Relaxed point defects in Pd2Ge (P-62m)

Each is one defect in a periodic cell, named by the atoms that it adds and removes. Nearby atoms may have rearranged, and its site needn't be the most stable one. Unless it was free, the lattice is the bulk crystal's, which may come from another functional.

One interstitial Al atom (AlGe27Pd54), relaxed in r2SCAN with the lattice free:
82
Lattice="0 0.0002 -10.7439 0 -11.5282 -0.0002 -9.9837 5.7641 0.0001" pbc="T T T"
Pd -2.41 -7.278 -8.998
Pd -9.127 -4.228 -8.998
Pd -2.515 -4.111 -9.021
Ge -9.977 -1.928 -9.045
Pd -5.614 -1.535 -9.021
Pd -1.834 -0.139 -9.021
Pd -8.409 -0.042 -8.998
Ge -3.31 -9.577 -8.917
Pd -5.076 -5.844 -8.906
Ge -6.686 -3.858 -8.917
Pd -5.835 1.55 -8.906
Ge -9.951 1.887 -8.917
Ge -6.649 3.836 -8.917
Pd -9.036 4.274 -8.906
Ge -3.321 -1.928 -8.16
Ge -0.003 -11.496 -7.187
Pd -1.32 -9.27 -7.205
Pd -4.546 -8.092 -7.153
Ge -3.282 -5.782 -7.187
Pd -0.696 -5.755 -7.205
Pd -7.354 -5.672 -7.153
Pd -7.947 -2.288 -7.205
Ge -6.677 -0.035 -7.187
Pd -8.046 2.215 -7.153
Pd -4.794 -3.633 -7.123
Pd -1.108 -2.352 -7.123
Pd -4.061 0.2 -7.123
Ge -3.304 -9.551 -5.385
Pd -2.39 -7.259 -5.375
Pd -5.065 -5.846 -5.386
Pd -9.154 -4.22 -5.375
Pd -2.447 -4.227 -5.377
Ge -6.712 -3.866 -5.385
Ge -9.977 -1.928 -5.369
Ge -3.321 -1.928 -5.423
Pd -5.748 -1.535 -5.377
Pd -8.403 -0.069 -5.375
Pd -1.767 -0.023 -5.376
Pd -5.841 1.541 -5.386
Ge -9.931 1.868 -5.385
Ge -6.649 3.836 -5.384
Pd -9.04 4.284 -5.386
Pd -4.555 -8.093 -3.609
Ge -3.291 -5.782 -3.571
Ge -9.982 -5.74 -3.571
Pd -7.349 -5.678 -3.609
Pd -4.817 -3.647 -3.637
Pd -1.084 -2.365 -3.637
Ge -6.673 -0.027 -3.571
Pd -4.061 0.227 -3.637
Pd -8.043 2.222 -3.609
Pd -1.328 -9.283 -3.549
Pd -0.702 -5.741 -3.549
Pd -7.932 -2.29 -3.549
Ge -3.321 -1.928 -2.691
Ge -3.312 -9.579 -1.836
Pd -2.412 -7.28 -1.766
Pd -5.077 -5.847 -1.846
Pd -9.124 -4.23 -1.766
Ge -6.684 -3.859 -1.836
Pd -8.409 -0.039 -1.766
Pd -5.837 1.552 -1.846
Ge -9.951 1.889 -1.836
Ge -6.649 3.836 -1.84
Pd -9.033 4.275 -1.845
Pd -2.524 -4.092 -1.74
Ge -9.977 -1.928 -1.728
Pd -5.593 -1.537 -1.74
Pd -1.846 -0.156 -1.74
Al -3.321 -1.928 -0.051
Pd -1.376 -9.351 -0.013
Pd -4.64 -8.073 -0.005
Pd -7.323 -5.763 -0.005
Ge -3.365 -5.781 -0.01
Pd -0.737 -5.665 -0.013
Pd -4.955 -3.736 -0.004
Pd -0.938 -2.44 -0.004
Pd -7.849 -2.297 -0.013
Ge -6.635 0.036 -0.009
Pd -4.069 0.391 -0.004
Pd -7.983 2.287 -0.005
Ge -9.946 5.724 -0.009
